Relaxed surfaces of CoIr8 (I4/mmm)

Miller indices refer to the conventional cell with roughly a = 8.1 Å, c = 3.8 Å. A slab's termination, or an adsorbate's site, needn't be the most stable one. Unless it was free, the lattice is the bulk crystal's, which may come from another functional.

A (301) slab (8 Co and 64 Ir atoms), relaxed in r2SCAN:
72
Lattice="8.0963 0 0 0 14.0298 0 0 0 20.9507" pbc="T T F"
Ir 1.325 2.349 7.235
Ir 4.048 2.347 7.214
Ir 6.772 2.349 7.235
Ir 0 4.652 7.21
Ir 2.7 4.676 7.224
Ir 5.396 4.676 7.224
Ir 1.345 7.008 7.211
Ir 6.751 7.008 7.211
Ir 0 9.362 7.214
Ir 2.723 9.364 7.235
Ir 5.373 9.364 7.235
Ir 1.348 11.691 7.224
Ir 4.048 11.667 7.21
Ir 6.748 11.691 7.224
Ir 2.703 14.023 7.211
Ir 5.393 14.023 7.211
Co 0 0.014 7.265
Co 4.048 7.028 7.265
Ir 1.333 0.78 9.372
Ir 4.048 0.772 9.389
Ir 6.763 0.78 9.372
Co 0 3.12 9.358
Ir 2.679 3.119 9.387
Ir 5.418 3.119 9.387
Ir 1.338 5.458 9.381
Ir 4.048 5.477 9.379
Ir 6.758 5.458 9.381
Ir 0 7.787 9.389
Ir 2.715 7.795 9.372
Ir 5.381 7.795 9.372
Ir 1.37 10.134 9.387
Co 4.048 10.135 9.358
Ir 6.727 10.134 9.387
Ir 0 12.492 9.379
Ir 2.71 12.473 9.381
Ir 5.387 12.473 9.381
Ir 0 1.571 11.562
Ir 2.715 1.563 11.579
Ir 5.381 1.563 11.579
Ir 1.338 3.9 11.57
Ir 4.048 3.88 11.571
Ir 6.758 3.9 11.57
Co 0 6.238 11.593
Ir 2.679 6.238 11.564
Ir 5.418 6.238 11.564
Ir 1.333 8.578 11.579
Ir 4.048 8.585 11.562
Ir 6.763 8.578 11.579
Ir 0 10.895 11.571
Ir 2.71 10.915 11.57
Ir 5.387 10.915 11.57
Ir 1.37 13.253 11.564
Co 4.048 13.253 11.593
Ir 6.727 13.253 11.564
Ir 1.345 2.349 13.74
Co 4.048 2.329 13.685
Ir 6.751 2.349 13.74
Ir 0 4.706 13.74
Ir 2.7 4.682 13.727
Ir 5.396 4.682 13.727
Ir 1.325 7.009 13.716
Ir 4.048 7.011 13.737
Ir 6.772 7.009 13.716
Co 0 9.344 13.685
Ir 2.703 9.364 13.74
Ir 5.393 9.364 13.74
Ir 1.348 11.697 13.727
Ir 4.048 11.72 13.74
Ir 6.748 11.697 13.727
Ir 0 14.026 13.737
Ir 2.723 14.023 13.716
Ir 5.373 14.023 13.716

A (301) slab with O added as an adsorbate (8 Co, 64 Ir and 1 O atoms, net moment 0.2 μB), relaxed in r2SCAN with the first 36 atoms held:
73
Lattice="8.0963 0 0 0 14.0298 0 0 0 20.9507" pbc="T T F"
Co 0 0.014 6.015
Ir 1.325 2.349 5.985
Ir 4.048 2.347 5.964
Ir 6.772 2.349 5.985
Ir 0 4.652 5.96
Ir 2.7 4.676 5.974
Ir 5.396 4.676 5.974
Ir 1.345 7.008 5.961
Co 4.048 7.028 6.015
Ir 6.751 7.008 5.961
Ir 0 9.362 5.964
Ir 2.723 9.364 5.985
Ir 5.373 9.364 5.985
Ir 1.348 11.691 5.974
Ir 4.048 11.667 5.96
Ir 6.748 11.691 5.974
Ir 2.703 14.023 5.961
Ir 5.393 14.023 5.961
Ir 1.333 0.78 8.122
Ir 4.048 0.772 8.139
Ir 6.763 0.78 8.122
Co 0 3.12 8.108
Ir 2.679 3.119 8.137
Ir 5.418 3.119 8.137
Ir 1.338 5.458 8.131
Ir 4.048 5.477 8.129
Ir 6.758 5.458 8.131
Ir 0 7.787 8.139
Ir 2.715 7.795 8.122
Ir 5.381 7.795 8.122
Ir 1.37 10.134 8.137
Co 4.048 10.135 8.108
Ir 6.727 10.134 8.137
Ir 0 12.492 8.129
Ir 2.71 12.473 8.131
Ir 5.387 12.473 8.131
Ir 0 1.557 10.32
Ir 2.713 1.561 10.325
Ir 5.384 1.561 10.325
Ir 1.335 3.902 10.315
Ir 4.048 3.88 10.319
Ir 6.761 3.902 10.315
Co 0 6.237 10.341
Ir 2.681 6.236 10.312
Ir 5.415 6.236 10.312
Ir 1.335 8.576 10.326
Ir 4.048 8.587 10.31
Ir 6.761 8.576 10.326
Ir 0 10.896 10.314
Ir 2.697 10.919 10.321
Ir 5.4 10.919 10.321
Ir 1.367 13.252 10.306
Co 4.048 13.256 10.346
Ir 6.729 13.252 10.306
Co 4.048 2.333 12.432
Co 0 9.3 12.429
Ir 0 0.03 12.538
Ir 2.758 0.02 12.463
Ir 5.339 0.02 12.463
Ir 1.34 2.342 12.484
Ir 6.756 2.342 12.484
Ir 0 4.708 12.488
Ir 2.702 4.675 12.475
Ir 5.394 4.675 12.475
Ir 1.331 6.998 12.462
Ir 4.048 7.014 12.487
Ir 6.765 6.998 12.462
Ir 2.7 9.358 12.484
Ir 5.396 9.358 12.484
Ir 1.379 11.664 12.535
Ir 4.048 11.723 12.47
Ir 6.717 11.664 12.535
O 0 12.459 13.808

A (301) slab with O added as an adsorbate (8 Co, 64 Ir and 1 O atoms, net moment 0.1 μB), relaxed in r2SCAN with the first 36 atoms held:
73
Lattice="8.0963 0 0 0 14.0298 0 0 0 20.9507" pbc="T T F"
Co 0 0.014 6.015
Ir 1.325 2.349 5.985
Ir 4.048 2.347 5.964
Ir 6.772 2.349 5.985
Ir 0 4.652 5.96
Ir 2.7 4.676 5.974
Ir 5.396 4.676 5.974
Ir 1.345 7.008 5.961
Co 4.048 7.028 6.015
Ir 6.751 7.008 5.961
Ir 0 9.362 5.964
Ir 2.723 9.364 5.985
Ir 5.373 9.364 5.985
Ir 1.348 11.691 5.974
Ir 4.048 11.667 5.96
Ir 6.748 11.691 5.974
Ir 2.703 14.023 5.961
Ir 5.393 14.023 5.961
Ir 1.333 0.78 8.122
Ir 4.048 0.772 8.139
Ir 6.763 0.78 8.122
Co 0 3.12 8.108
Ir 2.679 3.119 8.137
Ir 5.418 3.119 8.137
Ir 1.338 5.458 8.131
Ir 4.048 5.477 8.129
Ir 6.758 5.458 8.131
Ir 0 7.787 8.139
Ir 2.715 7.795 8.122
Ir 5.381 7.795 8.122
Ir 1.37 10.134 8.137
Co 4.048 10.135 8.108
Ir 6.727 10.134 8.137
Ir 0 12.492 8.129
Ir 2.71 12.473 8.131
Ir 5.387 12.473 8.131
Ir 2.709 1.561 10.324
Ir 5.378 1.564 10.326
Ir 8.092 1.573 10.305
Ir 1.333 3.895 10.313
Ir 4.044 3.876 10.317
Ir 6.752 3.898 10.317
Ir 2.673 6.236 10.305
Ir 5.415 6.231 10.307
Co 8.09 6.236 10.34
Ir 1.335 8.58 10.331
Ir 4.034 8.587 10.32
Ir 6.757 8.575 10.332
Ir 0.009 10.892 10.328
Ir 2.702 10.911 10.305
Ir 5.381 10.91 10.324
Ir 1.369 13.236 10.326
Co 4.045 13.254 10.34
Ir 6.725 13.253 10.304
Co 4.049 2.326 12.431
Ir 5.363 0.011 12.463
Ir 8.095 0.003 12.474
Ir 6.75 2.34 12.488
Ir 1.339 2.355 12.486
Ir 2.704 4.669 12.471
Ir 5.385 4.678 12.473
Ir 8.079 4.689 12.489
Ir 1.316 6.944 12.453
Ir 4.037 7.006 12.48
Ir 6.77 6.993 12.46
Co 8.034 9.295 12.515
Ir 5.377 9.36 12.483
Ir 4.074 11.747 12.482
Ir 6.696 11.715 12.465
Ir 2.714 14.018 12.46
Ir 2.756 9.302 12.567
Ir 1.32 11.793 12.57
O 1.273 10.095 13.626

A (301) slab with OH added as an adsorbate (8 Co, 1 H, 64 Ir and 1 O atoms, net moment 0.7 μB), relaxed in r2SCAN with the first 36 atoms held:
74
Lattice="8.0963 0 0 0 14.0298 0 0 0 20.9507" pbc="T T F"
Co 0 0.014 6.015
Ir 1.325 2.349 5.985
Ir 4.048 2.347 5.964
Ir 6.772 2.349 5.985
Ir 0 4.652 5.96
Ir 2.7 4.676 5.974
Ir 5.396 4.676 5.974
Ir 1.345 7.008 5.961
Co 4.048 7.028 6.015
Ir 6.751 7.008 5.961
Ir 0 9.362 5.964
Ir 2.723 9.364 5.985
Ir 5.373 9.364 5.985
Ir 1.348 11.691 5.974
Ir 4.048 11.667 5.96
Ir 6.748 11.691 5.974
Ir 2.703 14.023 5.961
Ir 5.393 14.023 5.961
Ir 1.333 0.78 8.122
Ir 4.048 0.772 8.139
Ir 6.763 0.78 8.122
Co 0 3.12 8.108
Ir 2.679 3.119 8.137
Ir 5.418 3.119 8.137
Ir 1.338 5.458 8.131
Ir 4.048 5.477 8.129
Ir 6.758 5.458 8.131
Ir 0 7.787 8.139
Ir 2.715 7.795 8.122
Ir 5.381 7.795 8.122
Ir 1.37 10.134 8.137
Co 4.048 10.135 8.108
Ir 6.727 10.134 8.137
Ir 0 12.492 8.129
Ir 2.71 12.473 8.131
Ir 5.387 12.473 8.131
Ir 0 1.581 10.307
Ir 2.714 1.558 10.322
Ir 5.383 1.558 10.322
Ir 1.356 3.918 10.35
Ir 4.048 3.878 10.306
Ir 6.741 3.918 10.35
Co 0 6.243 10.348
Ir 2.681 6.231 10.324
Ir 5.415 6.231 10.324
Ir 1.333 8.577 10.329
Ir 4.048 8.591 10.293
Ir 6.763 8.577 10.329
Ir 0 10.892 10.319
Ir 2.71 10.924 10.312
Ir 5.387 10.924 10.312
Ir 1.366 13.253 10.311
Co 4.048 13.254 10.337
Ir 6.73 13.253 10.311
Co 4.048 2.276 12.402
Ir 4.048 7.094 12.446
Co 0 9.335 12.435
Ir 1.336 2.328 12.488
Ir 6.76 2.328 12.488
Ir 2.697 4.634 12.529
Ir 5.4 4.634 12.529
Ir 0 4.72 12.492
Ir 1.32 7.023 12.473
Ir 6.776 7.023 12.473
Ir 2.702 9.378 12.486
Ir 5.394 9.378 12.486
Ir 1.346 11.695 12.474
Ir 4.048 11.725 12.487
Ir 6.751 11.695 12.474
Ir 0 14.027 12.486
Ir 2.717 14.014 12.462
Ir 5.38 14.014 12.462
O 4.048 4.584 14.175
H 4.048 5.42 14.662

A (301) slab with OH added as an adsorbate (8 Co, 1 H, 64 Ir and 1 O atoms, net moment 0.2 μB), relaxed in r2SCAN with the first 36 atoms held:
74
Lattice="8.0963 0 0 0 14.0298 0 0 0 20.9507" pbc="T T F"
Co 0 0.014 6.015
Ir 1.325 2.349 5.985
Ir 4.048 2.347 5.964
Ir 6.772 2.349 5.985
Ir 0 4.652 5.96
Ir 2.7 4.676 5.974
Ir 5.396 4.676 5.974
Ir 1.345 7.008 5.961
Co 4.048 7.028 6.015
Ir 6.751 7.008 5.961
Ir 0 9.362 5.964
Ir 2.723 9.364 5.985
Ir 5.373 9.364 5.985
Ir 1.348 11.691 5.974
Ir 4.048 11.667 5.96
Ir 6.748 11.691 5.974
Ir 2.703 14.023 5.961
Ir 5.393 14.023 5.961
Ir 1.333 0.78 8.122
Ir 4.048 0.772 8.139
Ir 6.763 0.78 8.122
Co 0 3.12 8.108
Ir 2.679 3.119 8.137
Ir 5.418 3.119 8.137
Ir 1.338 5.458 8.131
Ir 4.048 5.477 8.129
Ir 6.758 5.458 8.131
Ir 0 7.787 8.139
Ir 2.715 7.795 8.122
Ir 5.381 7.795 8.122
Ir 1.37 10.134 8.137
Co 4.048 10.135 8.108
Ir 6.727 10.134 8.137
Ir 0 12.492 8.129
Ir 2.71 12.473 8.131
Ir 5.387 12.473 8.131
Ir 0.023 1.571 10.342
Ir 2.723 1.566 10.337
Ir 5.392 1.557 10.321
Ir 1.35 3.892 10.31
Ir 4.046 3.869 10.335
Ir 6.766 3.897 10.321
Co 0.001 6.238 10.341
Ir 2.677 6.211 10.343
Ir 5.42 6.236 10.304
Ir 1.338 8.573 10.322
Ir 4.049 8.582 10.308
Ir 6.765 8.579 10.326
Ir 0.002 10.887 10.318
Ir 2.714 10.91 10.314
Ir 5.391 10.911 10.315
Ir 1.374 13.249 10.307
Co 4.052 13.249 10.339
Ir 6.734 13.246 10.308
Co 0.001 9.337 12.433
Ir 1.289 2.302 12.522
Co 4.136 2.263 12.528
Ir 6.745 2.351 12.487
Ir 5.435 4.7 12.464
Ir 8.077 4.725 12.489
Ir 2.71 4.769 12.526
Ir 1.317 7.017 12.463
Ir 4.057 7.026 12.476
Ir 6.778 7.026 12.465
Ir 2.703 9.37 12.487
Ir 5.387 9.356 12.489
Ir 1.342 11.678 12.475
Ir 4.059 11.706 12.49
Ir 6.754 11.697 12.476
Ir 0.005 14.008 12.482
Ir 2.723 13.97 12.453
Ir 5.371 14.003 12.461
O 2.76 3.09 13.876
H 2.589 3.168 14.821

A (301) slab with OH added as an adsorbate (8 Co, 1 H, 64 Ir and 1 O atoms, net moment 0.2 μB), relaxed in r2SCAN with the first 36 atoms held:
74
Lattice="8.0963 0 0 0 14.0298 0 0 0 20.9507" pbc="T T F"
Co 0 0.014 6.015
Ir 1.325 2.349 5.985
Ir 4.048 2.347 5.964
Ir 6.772 2.349 5.985
Ir 0 4.652 5.96
Ir 2.7 4.676 5.974
Ir 5.396 4.676 5.974
Ir 1.345 7.008 5.961
Co 4.048 7.028 6.015
Ir 6.751 7.008 5.961
Ir 0 9.362 5.964
Ir 2.723 9.364 5.985
Ir 5.373 9.364 5.985
Ir 1.348 11.691 5.974
Ir 4.048 11.667 5.96
Ir 6.748 11.691 5.974
Ir 2.703 14.023 5.961
Ir 5.393 14.023 5.961
Ir 1.333 0.78 8.122
Ir 4.048 0.772 8.139
Ir 6.763 0.78 8.122
Co 0 3.12 8.108
Ir 2.679 3.119 8.137
Ir 5.418 3.119 8.137
Ir 1.338 5.458 8.131
Ir 4.048 5.477 8.129
Ir 6.758 5.458 8.131
Ir 0 7.787 8.139
Ir 2.715 7.795 8.122
Ir 5.381 7.795 8.122
Ir 1.37 10.134 8.137
Co 4.048 10.135 8.108
Ir 6.727 10.134 8.137
Ir 0 12.492 8.129
Ir 2.71 12.473 8.131
Ir 5.387 12.473 8.131
Ir 2.724 1.559 10.328
Ir 5.391 1.565 10.335
Ir 1.345 3.891 10.328
Ir 4.053 3.867 10.336
Ir 6.761 3.899 10.323
Ir 2.675 6.239 10.305
Ir 5.419 6.239 10.305
Co 8.095 6.24 10.34
Ir 1.334 8.582 10.324
Ir 4.053 8.592 10.305
Ir 6.765 8.58 10.327
Ir 0.002 10.89 10.315
Ir 2.714 10.914 10.312
Ir 5.39 10.913 10.313
Ir 1.371 13.25 10.306
Co 4.058 13.252 10.336
Ir 6.734 13.255 10.305
Ir 0.023 1.577 10.352
Ir 2.699 4.768 12.448
Co 8.095 9.344 12.433
Ir 2.719 13.954 12.433
Ir 1.353 2.33 12.546
Ir 6.762 2.357 12.492
Ir 5.411 4.695 12.476
Ir 8.09 4.727 12.496
Ir 1.32 7.026 12.46
Ir 4.055 7.028 12.479
Ir 6.771 7.013 12.463
Ir 2.707 9.365 12.485
Ir 5.394 9.362 12.487
Ir 1.343 11.676 12.474
Ir 4.061 11.707 12.487
Ir 6.752 11.701 12.475
Ir 5.376 14.008 12.461
Ir 8.093 14.005 12.484
Co 4.057 2.31 12.58
O 2.734 2.387 14.12
H 2.697 3.213 14.622

A (301) slab with H added as an adsorbate (8 Co, 1 H and 64 Ir atoms), relaxed in r2SCAN with the first 36 atoms held:
73
Lattice="8.0963 0 0 0 14.0298 0 0 0 20.9507" pbc="T T F"
Co 0 0.014 6.015
Ir 1.325 2.349 5.985
Ir 4.048 2.347 5.964
Ir 6.772 2.349 5.985
Ir 0 4.652 5.96
Ir 2.7 4.676 5.974
Ir 5.396 4.676 5.974
Ir 1.345 7.008 5.961
Co 4.048 7.028 6.015
Ir 6.751 7.008 5.961
Ir 0 9.362 5.964
Ir 2.723 9.364 5.985
Ir 5.373 9.364 5.985
Ir 1.348 11.691 5.974
Ir 4.048 11.667 5.96
Ir 6.748 11.691 5.974
Ir 2.703 14.023 5.961
Ir 5.393 14.023 5.961
Ir 1.333 0.78 8.122
Ir 4.048 0.772 8.139
Ir 6.763 0.78 8.122
Co 0 3.12 8.108
Ir 2.679 3.119 8.137
Ir 5.418 3.119 8.137
Ir 1.338 5.458 8.131
Ir 4.048 5.477 8.129
Ir 6.758 5.458 8.131
Ir 0 7.787 8.139
Ir 2.715 7.795 8.122
Ir 5.381 7.795 8.122
Ir 1.37 10.134 8.137
Co 4.048 10.135 8.108
Ir 6.727 10.134 8.137
Ir 0 12.492 8.129
Ir 2.71 12.473 8.131
Ir 5.387 12.473 8.131
Ir 0.005 1.57 10.305
Ir 2.715 1.564 10.333
Ir 5.384 1.56 10.33
Ir 1.349 3.896 10.326
Ir 4.047 3.876 10.325
Ir 6.762 3.897 10.321
Co 0.002 6.237 10.34
Ir 2.678 6.232 10.31
Ir 5.418 6.237 10.308
Ir 1.335 8.577 10.328
Ir 4.05 8.585 10.311
Ir 6.765 8.579 10.328
Ir 0 10.892 10.319
Ir 2.712 10.912 10.316
Ir 5.388 10.912 10.317
Ir 6.73 13.25 10.311
Ir 1.372 13.252 10.31
Co 4.052 13.25 10.342
Co 0.001 9.34 12.433
Ir 1.321 2.326 12.522
Co 4.083 2.305 12.451
Ir 6.749 2.349 12.488
Ir 2.707 4.717 12.513
Ir 5.418 4.689 12.471
Ir 8.085 4.712 12.489
Ir 1.324 7.011 12.463
Ir 4.052 7.009 12.479
Ir 6.773 7.015 12.462
Ir 2.704 9.364 12.489
Ir 5.392 9.361 12.489
Ir 1.347 11.69 12.474
Ir 4.053 11.714 12.491
Ir 6.749 11.696 12.475
Ir 0.007 14.019 12.484
Ir 2.725 13.999 12.459
Ir 5.376 14.015 12.464
H 2.607 3.176 13.473

A (301) slab with H added as an adsorbate (8 Co, 1 H and 64 Ir atoms), relaxed in r2SCAN with the first 36 atoms held:
73
Lattice="8.0963 0 0 0 14.0298 0 0 0 20.9507" pbc="T T F"
Co 0 0.014 6.015
Ir 1.325 2.349 5.985
Ir 4.048 2.347 5.964
Ir 6.772 2.349 5.985
Ir 0 4.652 5.96
Ir 2.7 4.676 5.974
Ir 5.396 4.676 5.974
Ir 1.345 7.008 5.961
Co 4.048 7.028 6.015
Ir 6.751 7.008 5.961
Ir 0 9.362 5.964
Ir 2.723 9.364 5.985
Ir 5.373 9.364 5.985
Ir 1.348 11.691 5.974
Ir 4.048 11.667 5.96
Ir 6.748 11.691 5.974
Ir 2.703 14.023 5.961
Ir 5.393 14.023 5.961
Ir 1.333 0.78 8.122
Ir 4.048 0.772 8.139
Ir 6.763 0.78 8.122
Co 0 3.12 8.108
Ir 2.679 3.119 8.137
Ir 5.418 3.119 8.137
Ir 1.338 5.458 8.131
Ir 4.048 5.477 8.129
Ir 6.758 5.458 8.131
Ir 0 7.787 8.139
Ir 2.715 7.795 8.122
Ir 5.381 7.795 8.122
Ir 1.37 10.134 8.137
Co 4.048 10.135 8.108
Ir 6.727 10.134 8.137
Ir 0 12.492 8.129
Ir 2.71 12.473 8.131
Ir 5.387 12.473 8.131
Ir 0 1.561 10.316
Ir 2.715 1.563 10.328
Ir 5.381 1.563 10.328
Ir 1.337 3.9 10.316
Ir 4.048 3.88 10.319
Ir 6.759 3.9 10.316
Co 0 6.238 10.341
Ir 2.679 6.237 10.31
Ir 5.417 6.237 10.31
Ir 1.331 8.576 10.328
Ir 4.048 8.584 10.309
Ir 6.765 8.577 10.328
Ir 0 10.896 10.323
Ir 2.703 10.917 10.321
Ir 5.393 10.917 10.32
Ir 1.367 13.252 10.313
Co 4.048 13.253 10.341
Ir 6.729 13.252 10.313
Co 4.048 2.329 12.433
Co 0 9.333 12.431
Ir 0 0.033 12.5
Ir 2.732 0.003 12.462
Ir 5.364 0.003 12.462
Ir 1.349 2.355 12.488
Ir 6.747 2.355 12.489
Ir 0 4.707 12.489
Ir 2.699 4.68 12.475
Ir 5.397 4.68 12.475
Ir 1.328 7.004 12.463
Ir 4.048 7.008 12.485
Ir 6.768 7.004 12.463
Ir 2.707 9.354 12.488
Ir 5.389 9.354 12.488
Ir 1.384 11.674 12.495
Ir 4.048 11.725 12.484
Ir 6.713 11.674 12.495
H 8.095 12.409 13.525

A (301) slab with H added as an adsorbate (8 Co, 1 H and 64 Ir atoms), relaxed in r2SCAN with the first 36 atoms held:
73
Lattice="8.0963 0 0 0 14.0298 0 0 0 20.9507" pbc="T T F"
Co 0 0.014 6.015
Ir 1.325 2.349 5.985
Ir 4.048 2.347 5.964
Ir 6.772 2.349 5.985
Ir 0 4.652 5.96
Ir 2.7 4.676 5.974
Ir 5.396 4.676 5.974
Ir 1.345 7.008 5.961
Co 4.048 7.028 6.015
Ir 6.751 7.008 5.961
Ir 0 9.362 5.964
Ir 2.723 9.364 5.985
Ir 5.373 9.364 5.985
Ir 1.348 11.691 5.974
Ir 4.048 11.667 5.96
Ir 6.748 11.691 5.974
Ir 2.703 14.023 5.961
Ir 5.393 14.023 5.961
Ir 1.333 0.78 8.122
Ir 4.048 0.772 8.139
Ir 6.763 0.78 8.122
Co 0 3.12 8.108
Ir 2.679 3.119 8.137
Ir 5.418 3.119 8.137
Ir 1.338 5.458 8.131
Ir 4.048 5.477 8.129
Ir 6.758 5.458 8.131
Ir 0 7.787 8.139
Ir 2.715 7.795 8.122
Ir 5.381 7.795 8.122
Ir 1.37 10.134 8.137
Co 4.048 10.135 8.108
Ir 6.727 10.134 8.137
Ir 0 12.492 8.129
Ir 2.71 12.473 8.131
Ir 5.387 12.473 8.131
Ir 0.003 1.569 10.307
Ir 2.71 1.56 10.329
Ir 5.378 1.56 10.33
Ir 1.341 3.897 10.315
Ir 4.048 3.876 10.322
Ir 6.757 3.9 10.315
Co -0.001 6.239 10.34
Ir 2.679 6.24 10.311
Ir 5.419 6.239 10.309
Ir 1.333 8.579 10.328
Ir 4.05 8.587 10.309
Ir 6.765 8.576 10.328
Ir 0.001 10.893 10.319
Ir 2.71 10.914 10.316
Ir 5.388 10.912 10.316
Ir 1.37 13.255 10.311
Co 4.048 13.259 10.34
Ir 6.729 13.253 10.311
Co 4.076 2.344 12.447
Co 0 9.344 12.433
Ir 1.324 2.376 12.527
Ir 6.751 2.351 12.488
Ir 0.003 4.707 12.486
Ir 2.7 4.704 12.471
Ir 5.398 4.683 12.475
Ir 1.323 7.012 12.463
Ir 4.051 7.013 12.484
Ir 6.769 7.008 12.462
Ir 2.705 9.361 12.487
Ir 5.393 9.362 12.488
Ir 1.349 11.692 12.476
Ir 4.05 11.722 12.484
Ir 6.75 11.69 12.476
Ir 2.737 13.991 12.506
Ir 5.393 14.012 12.462
Ir 8.085 14.017 12.48
H 2.571 1.505 13.452

A (301) slab with S added as an adsorbate (8 Co, 64 Ir and 1 S atoms, net moment 0.3 μB), relaxed in r2SCAN with the first 36 atoms held:
73
Lattice="8.0963 0 0 0 14.0298 0 0 0 20.9507" pbc="T T F"
Co 0 0.014 6.015
Ir 1.325 2.349 5.985
Ir 4.048 2.347 5.964
Ir 6.772 2.349 5.985
Ir 0 4.652 5.96
Ir 2.7 4.676 5.974
Ir 5.396 4.676 5.974
Ir 1.345 7.008 5.961
Co 4.048 7.028 6.015
Ir 6.751 7.008 5.961
Ir 0 9.362 5.964
Ir 2.723 9.364 5.985
Ir 5.373 9.364 5.985
Ir 1.348 11.691 5.974
Ir 4.048 11.667 5.96
Ir 6.748 11.691 5.974
Ir 2.703 14.023 5.961
Ir 5.393 14.023 5.961
Ir 1.333 0.78 8.122
Ir 4.048 0.772 8.139
Ir 6.763 0.78 8.122
Co 0 3.12 8.108
Ir 2.679 3.119 8.137
Ir 5.418 3.119 8.137
Ir 1.338 5.458 8.131
Ir 4.048 5.477 8.129
Ir 6.758 5.458 8.131
Ir 0 7.787 8.139
Ir 2.715 7.795 8.122
Ir 5.381 7.795 8.122
Ir 1.37 10.134 8.137
Co 4.048 10.135 8.108
Ir 6.727 10.134 8.137
Ir 0 12.492 8.129
Ir 2.71 12.473 8.131
Ir 5.387 12.473 8.131
Ir 0 1.571 10.314
Ir 2.714 1.564 10.326
Ir 5.382 1.564 10.326
Ir 1.343 3.899 10.304
Ir 4.048 3.886 10.33
Ir 6.754 3.899 10.304
Ir 2.689 6.233 10.32
Ir 5.407 6.233 10.32
Ir 1.337 8.575 10.328
Ir 4.048 8.582 10.301
Ir 6.76 8.575 10.328
Ir 0 10.895 10.318
Ir 2.711 10.916 10.317
Ir 5.386 10.916 10.317
Ir 1.367 13.251 10.311
Co 4.048 13.253 10.34
Ir 6.729 13.251 10.311
Co 0 6.239 10.35
Co 4.048 2.29 12.431
Co 0 9.347 12.43
Ir 1.342 2.336 12.483
Ir 6.755 2.336 12.483
Ir 2.652 4.642 12.546
Ir 5.444 4.642 12.546
Ir 0 4.705 12.468
Ir 1.291 7.034 12.463
Ir 6.806 7.034 12.463
Ir 2.705 9.367 12.484
Ir 5.391 9.367 12.484
Ir 1.346 11.694 12.475
Ir 4.048 11.723 12.488
Ir 6.751 11.694 12.475
Ir 0 14.022 12.488
Ir 2.718 14.015 12.461
Ir 5.378 14.015 12.461
Ir 4.048 7.062 12.555
S 4.048 5.437 14.178

A (301) slab (10 Co and 80 Ir atoms), relaxed in r2SCAN:
90
Lattice="8.0963 0 0 0 14.0298 0 0 0 23.1547" pbc="T T F"
Ir 1.317 2.349 7.237
Ir 4.048 2.343 7.208
Ir 6.779 2.349 7.237
Ir 0 4.647 7.217
Ir 2.696 4.677 7.222
Ir 5.4 4.677 7.222
Ir 1.351 7.005 7.205
Ir 6.746 7.005 7.205
Ir 0 9.358 7.208
Ir 2.731 9.364 7.237
Ir 5.366 9.364 7.237
Ir 1.352 11.692 7.222
Ir 4.048 11.662 7.217
Ir 6.744 11.692 7.222
Ir 2.697 14.02 7.205
Ir 5.399 14.02 7.205
Co 0 0.012 7.272
Co 4.048 7.027 7.272
Ir 1.337 0.781 9.367
Ir 4.048 0.769 9.377
Ir 6.76 0.781 9.367
Co 0 3.126 9.38
Ir 2.688 3.115 9.373
Ir 5.408 3.115 9.373
Ir 1.338 5.46 9.374
Ir 4.048 5.468 9.383
Ir 6.758 5.46 9.374
Ir 0 7.784 9.377
Ir 2.711 7.796 9.367
Ir 5.385 7.796 9.367
Ir 1.36 10.13 9.373
Co 4.048 10.141 9.38
Ir 6.736 10.13 9.373
Ir 0 12.483 9.383
Ir 2.71 12.475 9.374
Ir 5.386 12.475 9.374
Ir 0 1.572 11.559
Ir 2.699 1.565 11.584
Ir 5.397 1.565 11.584
Ir 1.349 3.897 11.57
Ir 4.048 3.89 11.596
Ir 6.747 3.897 11.57
Co 0 6.238 11.577
Ir 2.679 6.238 11.577
Ir 5.418 6.238 11.577
Ir 1.349 8.58 11.584
Ir 4.048 8.587 11.559
Ir 6.747 8.58 11.584
Ir 0 10.905 11.596
Ir 2.699 10.911 11.57
Ir 5.397 10.911 11.57
Ir 1.369 13.253 11.577
Co 4.048 13.253 11.577
Ir 6.727 13.253 11.577
Ir 2.71 0.002 13.781
Ir 5.386 0.002 13.781
Ir 1.36 2.347 13.782
Co 4.048 2.336 13.774
Ir 6.736 2.347 13.782
Ir 0 4.693 13.777
Ir 2.711 4.681 13.788
Ir 5.385 4.681 13.788
Ir 1.338 7.017 13.781
Ir 4.048 7.009 13.772
Ir 6.758 7.017 13.781
Co 0 9.351 13.774
Ir 2.688 9.362 13.782
Ir 5.408 9.362 13.782
Ir 1.337 11.696 13.788
Ir 4.048 11.708 13.777
Ir 6.76 11.696 13.788
Ir 0 14.023 13.772
Ir 1.352 0.785 15.933
Ir 4.048 0.815 15.938
Ir 6.744 0.785 15.933
Ir 0 3.119 15.946
Ir 2.731 3.113 15.918
Ir 5.366 3.113 15.918
Ir 1.351 5.472 15.95
Co 4.048 5.45 15.883
Ir 6.746 5.472 15.95
Ir 0 7.83 15.938
Ir 2.696 7.8 15.933
Ir 5.4 7.8 15.933
Ir 1.317 10.128 15.918
Ir 4.048 10.133 15.946
Ir 6.779 10.128 15.918
Co 0 12.465 15.883
Ir 2.697 12.487 15.95
Ir 5.399 12.487 15.95
